Relaxed point defects in FeIr (P-6m2)

Each is one defect in a periodic cell, named by the atoms that it adds and removes. Nearby atoms may have rearranged, and its site needn't be the most stable one. Unless it was free, the lattice is the bulk crystal's, which may come from another functional.

One Fe vacancy (Fe23Ir24, net moment 2.3 μB), relaxed in r2SCAN:
47
Lattice="0 9.3197 0 8.0711 -4.6598 0 2.6904 4.6598 -8.4463" pbc="T T T"
Fe 3.993 7.069 -8.443
Fe 8.024 9.243 -8.443
Fe 5.381 9.32 -8.445
Fe 4.125 11.647 -8.443
Ir 8.09 1.546 -6.358
Ir 5.364 6.2 -6.358
Ir 2.687 10.894 -6.358
Ir 9.444 -0.762 -6.343
Ir 5.387 1.549 -6.33
Ir 4.008 3.9 -6.343
Ir 6.733 3.879 -6.338
Ir 9.416 3.892 -6.338
Ir 2.689 6.181 -6.343
Ir 8.064 6.208 -6.338
Ir 6.719 8.54 -6.33
Ir 4.036 8.551 -6.33
Fe 9.388 -2.313 -4.223
Fe 5.381 0 -4.223
Fe 8.076 0.008 -4.226
Fe 4.026 2.33 -4.226
Fe 6.735 2.33 -4.22
Fe 5.381 4.627 -4.223
Fe 2.69 4.66 -4.216
Fe 8.071 4.66 -4.23
Fe 1.374 7.006 -4.223
Fe 4.04 6.982 -4.226
Fe 6.721 6.982 -4.22
Fe 2.686 9.328 -4.22
Ir 6.725 -0.769 -2.116
Ir 2.671 1.546 -2.089
Ir 5.374 1.549 -2.116
Ir 8.074 1.574 -2.089
Ir 1.346 3.892 -2.108
Ir 4.028 3.879 -2.108
Ir 6.753 3.9 -2.103
Ir 2.697 6.208 -2.108
Ir 5.397 6.2 -2.089
Ir 8.072 6.181 -2.103
Ir 4.043 8.54 -2.116
Ir 1.317 8.558 -2.103
Fe 4.054 -2.341 0
Fe 6.768 -2.251 -0.003
Fe 2.738 -0.076 -0.003
Fe 5.381 0 -0.001
Fe 4.017 2.319 0
Fe 6.636 2.327 -0.003
Fe 0 4.681 0

One Ir vacancy (Fe24Ir23, net moment 0.5 μB), relaxed in r2SCAN:
47
Lattice="0 9.3197 0 8.0711 -4.6598 0 2.6904 4.6598 -8.4463" pbc="T T T"
Fe 6.722 2.327 -8.44
Fe 5.373 4.673 -8.432
Fe 8.074 4.665 -8.44
Fe 6.727 6.988 -8.444
Fe 5.384 9.315 -8.433
Fe 8.073 9.288 -8.442
Fe 4.076 11.641 -8.444
Ir 9.433 3.849 -6.351
Ir 9.45 -0.758 -6.345
Ir 8.128 1.534 -6.312
Ir 3.999 3.902 -6.345
Ir 6.732 3.875 -6.33
Fe 2.689 6.188 -6.283
Ir 5.317 6.2 -6.311
Ir 8.065 6.202 -6.338
Ir 4.019 8.514 -6.343
Ir 6.719 8.532 -6.325
Ir 2.692 10.887 -6.311
Ir 5.387 10.86 -6.333
Fe 8.038 -0.075 -4.238
Fe 4.12 2.324 -4.226
Fe 6.748 2.318 -4.225
Fe 5.412 4.581 -4.239
Fe 8.073 4.648 -4.228
Fe 6.701 6.978 -4.226
Fe 9.335 6.985 -4.228
Fe 1.379 7.089 -4.178
Fe 4.007 7.096 -4.176
Fe 5.383 9.311 -4.225
Fe 2.686 9.351 -4.23
Ir 4.034 -0.76 -2.092
Ir 6.724 -0.776 -2.114
Ir 5.386 1.549 -2.11
Ir 8.086 1.543 -2.13
Ir 2.691 1.572 -2.137
Ir 1.371 3.902 -2.127
Ir 4.009 3.898 -2.117
Ir 6.73 3.882 -2.117
Ir 2.692 6.178 -2.109
Ir 5.364 6.195 -2.133
Ir 8.063 6.21 -2.129
Ir 1.347 8.559 -2.097
Fe 8.064 -4.646 -0.012
Fe 6.685 -2.329 -0.021
Fe 1.351 2.349 -0.026
Fe 6.719 2.309 0.001
Fe 0.005 4.663 -0.002
